Relaxed structures: Fd-3m LaRu2(100) on Cmc21 Ca3Ti2O7(100)

1 cell of LaRu2(100) on 1 of Ca3Ti2O7(100), with [01-1] along [010]; the film is strained by +0.4% and −0.3% in the plane and +0.2% along its normal. The learned potential PET-MAD placed the film on the substrate, for up to three pairs of terminations. DFT then relaxed up to 6 Å on each side of the interface, with the rest of the substrate held and the rest of the film rigid, and the same atoms of each slab alone.

The interface (12 Ca, 7 La, 28 O, 14 Ru and 8 Ti atoms), relaxed in r2SCAN+rVV10:
69
Lattice="5.3996 0 0 0 5.4357 0 0 0 46.08" pbc="T T F"
O 3.705 0.065 7.131
O 1.698 2.784 7.131
Ca 1.457 0.459 7.342
Ca 3.951 3.181 7.343
O 5.151 1.801 8.754
O 0.252 4.52 8.755
Ti 4.054 0.261 8.987
Ti 1.35 2.978 8.985
O 2.455 1.294 9.287
O 2.946 4.013 9.288
Ca 1.363 0.009 10.949
O 4.432 0.291 10.934
O 0.969 3.008 10.935
Ca 4.04 2.73 10.95
O 2.491 1.343 12.559
O 2.909 4.061 12.559
Ti 4.052 0.228 12.853
Ti 1.348 2.946 12.853
O 5.189 1.768 13.091
O 0.211 4.486 13.091
Ca 1.393 0.407 14.565
Ca 4.006 3.125 14.565
O 3.713 0.103 14.76
O 1.687 2.821 14.76
O 1.013 0.103 16.793
O 4.387 2.821 16.793
Ca 4.093 0.407 16.987
Ca 1.306 3.125 16.987
O 2.489 1.768 18.461
O 2.911 4.486 18.461
Ti 1.352 0.228 18.699
Ti 4.048 2.946 18.699
O 5.191 1.343 18.994
O 0.209 4.061 18.994
O 1.737 0.294 20.636
Ca 1.331 2.725 20.625
O 3.659 3.01 20.627
Ca 4.064 5.432 20.592
O 5.157 1.319 22.222
O 0.206 4.046 22.269
Ti 1.338 0.237 22.536
Ti 4.066 2.947 22.544
O 2.465 1.769 22.825
O 2.876 4.456 22.8
Ca 4.043 0.416 24.171
Ca 1.384 3.167 24.317
O 4.433 2.807 24.444
O 0.972 0.108 24.457
Ru 0.738 0.193 26.468
La 4.403 2.903 26.893
Ru 3.618 0.162 27.013
Ru 1.783 1.688 28.133
Ru 1.767 4.103 28.146
La 4.588 0.183 29.412
Ru 0.42 2.907 30.119
Ru 3.25 2.898 30.17
La 1.845 0.195 31.174
Ru 4.544 1.592 32.156
Ru 4.482 4.233 32.158
La 1.803 2.918 33.171
Ru 3.244 0.186 34.026
Ru 0.477 0.225 34.075
La 4.513 2.93 35.009
Ru 1.835 4.281 35.974
Ru 1.829 1.386 36.106
La 4.538 0.219 37.007
Ru 0.443 2.805 37.741
Ru 3.283 2.842 37.769
La 1.867 4.646 38.955

The strained slab of Fd-3m LaRu2(100) alone (7 La and 14 Ru atoms), relaxed in r2SCAN+rVV10:
21
Lattice="5.3996 0 0 0 5.4357 0 0 0 25.6" pbc="T T F"
La 4.424 2.904 6.628
Ru 3.476 0.13 6.739
Ru 0.623 0.182 6.794
Ru 1.855 1.718 8.157
Ru 1.836 4.063 8.182
La 4.541 0.187 9.281
Ru 0.396 2.913 10.1
Ru 3.317 2.907 10.133
La 1.793 0.199 11.157
Ru 4.495 1.591 12.133
Ru 4.433 4.232 12.135
La 1.754 2.917 13.148
Ru 3.195 0.184 14.004
Ru 0.428 0.224 14.052
La 4.463 2.929 14.987
Ru 1.786 4.28 15.951
Ru 1.78 1.385 16.083
La 4.489 0.218 16.984
Ru 0.394 2.804 17.718
Ru 3.234 2.841 17.746
La 1.818 4.645 18.932

The interface (12 Ca, 7 La, 28 O, 14 Ru and 8 Ti atoms), relaxed in r2SCAN+rVV10:
69
Lattice="5.3996 0 0 0 5.4357 0 0 0 46.08" pbc="T T F"
O 3.705 0.065 7.04
O 1.698 2.784 7.04
Ca 1.457 0.459 7.252
Ca 3.951 3.181 7.252
O 5.151 1.801 8.663
O 0.252 4.52 8.664
Ti 4.054 0.261 8.896
Ti 1.35 2.978 8.894
O 2.455 1.294 9.197
O 2.946 4.013 9.198
O 4.432 0.291 10.843
O 0.969 3.008 10.844
Ca 1.363 0.009 10.859
Ca 4.04 2.73 10.859
O 2.491 1.343 12.468
O 2.909 4.061 12.468
Ti 4.052 0.228 12.763
Ti 1.348 2.946 12.763
O 5.189 1.768 13
O 0.211 4.486 13
Ca 1.393 0.407 14.475
Ca 4.006 3.125 14.475
O 3.713 0.103 14.669
O 1.687 2.821 14.669
O 1.013 0.103 16.702
O 4.387 2.821 16.702
Ca 4.093 0.407 16.896
Ca 1.306 3.125 16.896
O 2.489 1.768 18.37
O 2.911 4.486 18.37
Ti 1.352 0.228 18.608
Ti 4.048 2.946 18.608
O 5.191 1.343 18.903
O 0.209 4.061 18.903
Ca 1.324 2.728 20.534
O 3.661 3.006 20.546
Ca 4.085 5.425 20.515
O 1.743 0.299 20.557
O 5.166 1.311 22.179
O 0.217 4.059 22.207
Ti 1.379 0.229 22.437
Ti 4.051 2.914 22.432
O 2.894 4.479 22.718
O 2.466 1.779 22.75
Ca 4.127 0.32 24.125
Ca 1.34 3.194 24.229
O 4.417 2.839 24.344
O 1.023 0.111 24.445
Ru 4.046 2.571 26.263
La 1.284 0.581 26.752
Ru 2.491 3.391 27.811
Ru 0.065 3.222 28.026
La 3.839 0.54 28.89
Ru 1.093 1.937 29.808
Ru 1.084 4.784 29.841
La 3.765 3.342 30.852
Ru 5.242 0.624 31.753
Ru 2.453 0.693 31.807
La 1.097 3.377 32.78
Ru 3.778 1.97 33.688
Ru 3.841 4.764 33.686
La 1.103 0.657 34.68
Ru 2.688 3.363 35.588
Ru 5.169 3.382 35.68
La 3.814 0.65 36.693
Ru 1.208 2.162 37.5
Ru 1.201 4.577 37.507
La 3.934 3.368 38.765
Ru 0.18 0.651 39.007

The strained slab of Fd-3m LaRu2(100) alone (7 La and 14 Ru atoms), relaxed in r2SCAN+rVV10:
21
Lattice="5.3996 0 0 0 5.4357 0 0 0 25.6" pbc="T T F"
Ru 4.131 2.378 6.455
La 1.362 0.465 6.802
Ru 2.595 3.297 7.948
Ru 0.209 3.195 8.059
La 3.988 0.497 8.925
Ru 1.237 1.822 9.878
Ru 1.26 4.718 9.897
La 3.931 3.275 10.922
Ru 5.384 0.548 11.829
Ru 2.596 0.617 11.883
La 1.239 3.302 12.856
Ru 3.921 1.894 13.764
Ru 3.983 4.689 13.762
La 1.245 0.582 14.756
Ru 2.831 3.288 15.664
Ru 5.312 3.307 15.757
La 3.956 0.575 16.769
Ru 1.35 2.087 17.577
Ru 1.344 4.502 17.583
La 4.076 3.292 18.842
Ru 0.323 0.575 19.083

The interface (12 Ca, 7 La, 28 O, 14 Ru and 8 Ti atoms), relaxed in r2SCAN+rVV10:
69
Lattice="5.3996 0 0 0 5.4357 0 0 0 44.8" pbc="T T F"
O 3.705 0.065 6.607
O 1.698 2.784 6.607
Ca 1.457 0.459 6.818
Ca 3.951 3.181 6.819
O 5.151 1.801 8.229
O 0.252 4.52 8.23
Ti 4.054 0.261 8.462
Ti 1.35 2.978 8.461
O 2.455 1.294 8.763
O 2.946 4.013 8.764
Ca 1.363 0.009 10.425
O 4.432 0.291 10.41
Ca 4.04 2.73 10.426
O 0.969 3.008 10.411
O 2.491 1.343 12.034
O 2.909 4.061 12.034
Ti 4.052 0.228 12.329
Ti 1.348 2.946 12.329
O 5.189 1.768 12.567
O 0.211 4.486 12.567
Ca 1.393 0.407 14.041
Ca 4.006 3.125 14.041
O 3.713 0.103 14.235
O 1.687 2.821 14.235
O 1.013 0.103 16.268
O 4.387 2.821 16.268
Ca 4.093 0.407 16.463
Ca 1.306 3.125 16.463
O 2.489 1.768 17.937
O 2.911 4.486 17.937
Ti 1.352 0.228 18.174
Ti 4.048 2.946 18.174
O 5.191 1.343 18.469
O 0.209 4.061 18.469
O 1.748 0.293 20.111
Ca 1.339 2.753 20.107
O 3.664 3.019 20.086
Ca 4.073 5.418 20.074
O 5.147 1.292 21.679
O 0.221 4.066 21.765
Ti 1.343 0.289 21.987
Ti 4.067 2.963 22.073
O 2.428 1.814 22.296
O 2.898 4.506 22.312
Ca 4.072 0.423 23.694
O 4.476 2.712 23.838
Ca 1.31 3.275 23.803
O 0.983 0.175 23.972
La 1.116 0.69 26.264
Ru 2.587 3.876 27.257
Ru 5.045 3.897 27.264
La 3.758 1.331 28.229
Ru 1.036 2.772 29.061
Ru 1.054 5.345 29.166
La 3.78 4.128 30.148
Ru 2.436 1.421 31.031
Ru 5.284 1.452 30.989
La 1.147 4.154 32.016
Ru 3.829 0.125 32.924
Ru 3.892 2.767 32.922
La 1.17 1.443 33.969
Ru 5.16 4.148 34.92
Ru 2.665 4.182 34.885
La 3.904 1.445 35.793
Ru 1.207 5.356 36.847
Ru 1.191 2.969 36.851
Ru 2.703 1.438 38.261
Ru 5.265 1.45 38.278
La 3.875 4.158 38.286

The strained slab of Fd-3m LaRu2(100) alone (7 La and 14 Ru atoms), relaxed in r2SCAN+rVV10:
21
Lattice="5.3996 0 0 0 5.4357 0 0 0 25.6" pbc="T T F"
La 1.14 0.413 6.623
Ru 2.571 4.099 7.902
Ru 5.125 4.085 7.913
La 3.83 1.464 8.752
Ru 1.142 2.727 9.54
Ru 1.108 0.158 9.704
La 3.82 4.22 10.708
Ru 2.442 1.512 11.63
Ru 5.247 1.507 11.621
La 1.123 4.219 12.591
Ru 3.804 0.191 13.499
Ru 3.867 2.833 13.497
La 1.146 1.509 14.544
Ru 2.64 4.248 15.46
Ru 5.136 4.214 15.495
La 3.879 1.511 16.368
Ru 1.167 3.035 17.426
Ru 1.182 5.422 17.422
Ru 2.679 1.504 18.837
Ru 5.241 1.516 18.853
La 3.85 4.224 18.861
